Relaxed surfaces of LiNi3Sn2 (Pnnm)

Miller indices refer to the conventional cell with roughly a = 5.2 Å, b = 7.4 Å, c = 4.3 Å. A slab's termination, or an adsorbate's site, needn't be the most stable one. Unless it was free, the lattice is the bulk crystal's, which may come from another functional.

A (100) slab (8 Li, 24 Ni and 16 Sn atoms), relaxed in r2SCAN:
48
Lattice="7.4618 0 0 0 8.5966 0 0 0 24.8647" pbc="T T F"
Li 0.034 0.05 7.11
Sn 4.678 0.166 7.509
Ni 3.6 6.446 7.709
Sn 5.125 4.362 8.298
Sn 1.05 6.368 8.473
Ni 5.998 6.769 8.518
Ni 6.126 1.986 8.574
Sn 1.169 2.199 8.561
Ni 2.542 4.357 8.677
Ni 2.435 8.514 8.69
Li 3.713 2.188 9.599
Ni 7.419 4.246 9.788
Ni 0.106 8.587 9.829
Li 3.644 6.367 9.954
Ni 4.986 8.596 10.019
Sn 6.172 6.524 11.03
Sn 6.145 2.014 11.08
Ni 4.972 4.272 11.055
Sn 2.466 4.238 11.204
Ni 1.237 6.447 11.207
Sn 2.673 8.592 11.193
Ni 1.206 2.073 11.266
Ni 3.742 2.131 12.386
Li 7.353 4.265 12.382
Ni 3.72 6.429 12.479
Li 0.109 8.563 12.483
Ni 6.256 6.371 13.599
Ni 6.225 2.149 13.658
Sn 4.789 4.294 13.671
Sn 4.996 8.536 13.66
Sn 1.29 2.225 13.835
Sn 1.317 6.312 13.785
Ni 2.489 8.571 13.809
Ni 2.476 4.297 14.845
Li 3.818 2.069 14.91
Ni 7.356 4.289 15.036
Ni 0.043 8.544 15.077
Li 3.749 6.486 15.266
Ni 4.92 0.058 16.187
Ni 5.027 4.215 16.175
Ni 1.464 2.471 16.347
Ni 1.336 6.285 16.29
Sn 6.292 6.498 16.304
Sn 6.412 2.07 16.391
Sn 2.337 0.064 16.567
Ni 3.862 2.148 17.155
Sn 2.784 4.464 17.356
Li 7.428 4.348 17.755

A (100) slab (4 Li, 12 Ni and 8 Sn atoms), relaxed in r2SCAN with the first 12 atoms held:
24
Lattice="4.2983 0 0 0 7.4618 0 0 0 23.6674" pbc="T T F"
Sn 0 4.95 9.802
Ni 2.149 6.209 9.786
Sn 2.149 1.219 10.022
Ni 0 2.478 10.038
Ni 0 0 11.235
Li 2.149 3.731 11.235
Ni 0 4.984 12.432
Sn 2.149 6.242 12.448
Ni 2.149 1.253 12.684
Sn 0 2.512 12.668
Li 0 0 13.881
Ni 2.149 3.731 13.881
Sn 2.149 6.18 7.049
Sn 0 2.519 7.305
Ni 0 4.974 7.335
Ni 2.149 1.25 7.547
Ni 2.149 3.722 8.5
Li 0 7.442 8.483
Ni 2.149 6.185 15.01
Ni 0 2.41 15.226
Sn 0 4.911 15.157
Sn 2.149 1.167 15.597
Ni 0 7.332 16.075
Li 2.149 3.801 16.573

A (001) slab (6 Li, 18 Ni and 12 Sn atoms), relaxed in r2SCAN:
36
Lattice="5.2923 0 0 0 7.4618 0 0 0 25.0257" pbc="T T F"
Sn 1.826 2.372 6.815
Sn 3.467 5.09 6.815
Li 0 0 6.873
Ni 2.646 0 7.417
Ni 4.49 2.797 7.441
Ni 0.802 4.665 7.441
Ni 1.123 1.373 9.095
Ni 4.169 6.088 9.095
Sn 3.848 1.178 9.298
Li 2.646 3.731 9.262
Sn 1.444 6.284 9.298
Ni 0 3.731 9.544
Li 0 0 11.442
Sn 1.286 2.461 11.41
Ni 3.892 2.483 11.441
Ni 1.4 4.979 11.441
Sn 4.006 5.001 11.41
Ni 2.646 0 11.51
Ni 0 3.731 13.516
Ni 1.246 1.248 13.584
Sn 3.932 1.27 13.616
Li 2.646 3.731 13.584
Sn 1.36 6.192 13.616
Ni 4.046 6.213 13.584
Ni 2.646 0 15.482
Sn 1.202 2.553 15.728
Sn 4.09 4.909 15.728
Li 0 0 15.764
Ni 3.769 2.358 15.931
Ni 1.523 5.104 15.931
Ni 1.844 0.934 17.585
Ni 0 3.731 17.609
Ni 3.448 6.528 17.585
Sn 4.472 1.359 18.211
Li 2.646 3.731 18.153
Sn 0.82 6.103 18.211

A (031) slab (10 Li, 30 Ni and 20 Sn atoms), relaxed in r2SCAN:
60
Lattice="5.2923 0 0 0 14.8982 0 0 0 22.9333" pbc="T T F"
Li 0.106 7.333 6.757
Li 2.541 14.782 6.757
Sn 2.112 5.087 6.889
Sn 0.534 12.536 6.889
Sn 3.918 2.353 7.102
Sn 4.02 9.802 7.102
Ni 1.242 2.735 7.31
Ni 1.404 10.184 7.31
Ni 4.801 4.697 7.37
Ni 3.138 12.146 7.37
Ni 5.262 0.13 7.543
Ni 2.676 7.579 7.543
Ni 1.24 6.047 9.084
Ni 1.407 13.496 9.084
Sn 1.545 1.167 9.275
Sn 3.961 6.171 9.266
Sn 1.101 8.616 9.275
Sn 3.977 13.62 9.266
Li 0.079 3.606 9.393
Ni 2.748 3.682 9.372
Li 2.567 11.055 9.393
Ni 5.19 11.131 9.372
Ni 4.135 1.272 9.458
Ni 3.803 8.722 9.458
Ni 1.337 2.431 11.428
Sn 1.345 4.961 11.36
Ni 1.309 9.88 11.428
Sn 1.302 12.41 11.36
Li 0 0.017 11.467
Ni 2.646 0.017 11.467
Ni 3.983 5.052 11.505
Ni 0 7.466 11.467
Li 2.646 7.466 11.467
Ni 3.955 12.501 11.505
Sn 3.991 2.522 11.573
Sn 3.948 9.971 11.573
Li 2.726 3.877 13.541
Ni 1.489 6.211 13.475
Li 5.213 11.326 13.541
Ni 1.157 13.66 13.475
Ni 0.102 3.801 13.562
Ni 2.544 11.25 13.562
Sn 1.315 1.312 13.667
Sn 4.191 6.316 13.658
Sn 1.331 8.761 13.667
Sn 3.747 13.765 13.658
Ni 3.886 1.436 13.849
Ni 4.053 8.885 13.849
Ni 2.616 7.353 15.391
Ni 0.03 14.802 15.391
Ni 2.155 2.786 15.563
Ni 3.888 4.748 15.623
Ni 0.491 10.236 15.563
Ni 4.05 12.197 15.623
Sn 1.272 5.13 15.831
Sn 1.374 12.579 15.831
Sn 4.758 2.396 16.044
Sn 3.18 9.845 16.044
Li 2.752 0.151 16.176
Li 5.187 7.6 16.176

A (211) slab (10 Li, 30 Ni and 20 Sn atoms), relaxed in r2SCAN:
60
Lattice="8.6113 0 0 -4.2909 9.1377 0 0 0 23.8383" pbc="T T F"
Sn 8.242 0.268 6.859
Sn 4.37 3.328 7.341
Sn -0.085 3.508 7.294
Li 4.276 6.21 7.265
Li 2.103 1.687 7.371
Ni -2.525 8.387 7.591
Ni 2.101 7.979 7.686
Ni 6.367 1.736 7.801
Sn -0.125 8.916 7.818
Ni 0.212 6.143 7.996
Ni 2.166 4.246 8.153
Ni 6.435 4.356 8.214
Ni 4.277 8.103 9.125
Ni 0.016 1.522 9.183
Sn -2.234 6.53 9.303
Ni 4.299 1.762 9.435
Sn 2.391 6.365 9.526
Li 6.327 0.046 9.765
Ni 4.319 4.537 9.79
Ni 2.232 0.066 9.86
Li 0.049 4.631 9.898
Sn 2.064 2.668 10.178
Sn 6.544 2.766 10.176
Ni 0.047 7.312 10.217
Sn -0.03 0.111 11.409
Ni -2.052 4.957 11.416
Sn 4.292 0.237 11.606
Ni 2.17 4.77 11.566
Ni 0.015 3.007 11.919
Li 4.32 3.007 11.919
Li -2.131 7.576 11.919
Ni 2.175 7.576 11.919
Sn 4.349 5.778 12.232
Ni 6.471 1.244 12.273
Ni 2.081 1.057 12.423
Sn 0.06 5.904 12.429
Ni 4.303 7.84 13.621
Sn 2.097 3.249 13.663
Sn 6.577 3.347 13.661
Li -0.019 1.384 13.94
Ni 4.322 1.477 14.049
Ni -2.203 5.948 13.978
Li 2.314 5.968 14.073
Sn 1.959 8.787 14.312
Ni 4.342 4.252 14.404
Sn -2.028 8.622 14.536
Ni 0.013 4.493 14.655
Ni 0.073 7.049 14.713
Ni 2.206 1.659 15.625
Ni 6.474 1.768 15.685
Ni 4.138 9.01 15.842
Ni 2.274 4.279 16.037
Sn 4.475 6.236 16.02
Ni -1.736 6.765 16.248
Ni 2.249 7.173 16.152
Sn 0.115 2.506 16.544
Sn 4.271 2.686 16.497
Li 6.537 4.328 16.468
Li 0.074 8.942 16.573
Sn 0.398 5.747 16.98

A (210) slab (20 Li, 60 Ni and 40 Sn atoms), relaxed in r2SCAN:
120
Lattice="8.5966 0 0 0 15.8343 0 0 0 26.7499" pbc="T T F"
Li 0 8.375 7.007
Ni 0 1.23 7.477
Sn 4.298 3.643 7.734
Sn 0 3.738 7.692
Sn 2.202 0.02 7.817
Sn 6.394 0.02 7.817
Sn 2.196 9.964 7.947
Sn 6.401 9.964 7.947
Li 2.204 13.041 8.061
Li 6.393 13.041 8.061
Ni 2.106 2.477 8.372
Ni 6.491 2.477 8.372
Ni 0 11.028 8.543
Ni 4.298 11.039 8.679
Ni 2.156 4.888 8.766
Ni 6.441 4.888 8.766
Ni 2.132 7.613 8.811
Ni 6.465 7.613 8.811
Sn 4.298 6.402 8.912
Sn 0 6.403 9.083
Ni 4.298 15.232 9.099
Ni 0 15.275 9.127
Ni 4.298 8.878 9.413
Ni 0 8.948 9.502
Li 4.298 1.809 9.633
Li 0 1.888 9.765
Sn 0 12.961 9.992
Ni 2.133 11.425 10.135
Ni 6.463 11.425 10.135
Sn 4.298 12.969 10.076
Ni 2.155 0.586 10.265
Ni 6.441 0.586 10.265
Ni 0 4.321 10.444
Ni 4.298 4.351 10.407
Sn 2.169 3.071 10.904
Sn 6.428 3.071 10.904
Ni 2.139 14.106 10.93
Ni 6.458 14.106 10.93
Li 2.161 6.009 10.989
Li 6.435 6.009 10.989
Sn 2.149 8.895 11.051
Sn 6.448 8.895 11.051
Sn 0 0.041 11.645
Sn 4.298 0.069 11.646
Ni 0 7.6 11.622
Ni 4.298 7.599 11.572
Li 0 10.596 11.704
Li 4.298 10.574 11.684
Ni 0 2.659 12.467
Ni 4.298 2.674 12.466
Ni 0 13.518 12.582
Ni 4.298 13.548 12.6
Sn 2.153 12.195 12.701
Sn 6.444 12.195 12.701
Sn 0 5.421 12.807
Sn 4.298 5.424 12.778
Ni 2.15 4.271 13.297
Ni 6.447 4.271 13.297
Ni 2.149 7.054 13.375
Ni 6.447 7.054 13.375
Li 2.149 14.971 13.375
Li 6.447 14.971 13.375
Ni 2.149 9.837 13.453
Ni 6.448 9.837 13.453
Sn 4.298 8.687 13.943
Sn 2.145 1.913 14.049
Sn 6.451 1.913 14.049
Sn 0 8.685 13.972
Ni 0 0.561 14.15
Ni 4.298 0.59 14.168
Ni 0 11.434 14.283
Ni 4.298 11.449 14.283
Li 4.298 3.513 15.046
Li 0 3.534 15.066
Ni 4.298 6.508 15.128
Sn 0 14.039 15.104
Sn 4.298 14.067 15.105
Ni 0 6.509 15.178
Sn 2.149 5.213 15.698
Sn 6.447 5.213 15.698
Ni 2.159 0.002 15.82
Ni 6.437 0.002 15.82
Li 2.137 8.099 15.761
Li 6.46 8.099 15.761
Sn 2.13 11.037 15.846
Sn 6.467 11.037 15.846
Ni 0 9.757 16.343
Ni 4.298 9.787 16.306
Ni 2.143 13.522 16.485
Ni 6.454 13.522 16.485
Ni 2.165 2.683 16.615
Ni 6.432 2.683 16.615
Sn 0 1.139 16.674
Sn 4.298 1.147 16.758
Li 4.298 12.22 16.985
Li 0 12.3 17.117
Ni 4.298 5.16 17.248
Ni 0 5.23 17.336
Ni 4.298 14.667 17.623
Sn 4.298 7.706 17.667
Ni 0 14.711 17.651
Sn 0 7.706 17.838
Ni 2.166 6.495 17.939
Ni 6.43 6.495 17.939
Ni 2.143 9.22 17.984
Ni 6.454 9.22 17.984
Ni 0 3.07 18.071
Ni 4.298 3.08 18.207
Ni 2.193 11.631 18.378
Ni 6.404 11.631 18.378
Li 2.094 1.067 18.689
Li 6.502 1.067 18.689
Sn 2.102 4.144 18.803
Sn 6.494 4.144 18.803
Sn 2.096 14.088 18.933
Sn 6.501 14.088 18.933
Sn 0 10.465 19.016
Sn 4.298 10.37 19.058
Ni 4.298 12.878 19.273
Li 4.298 5.733 19.742
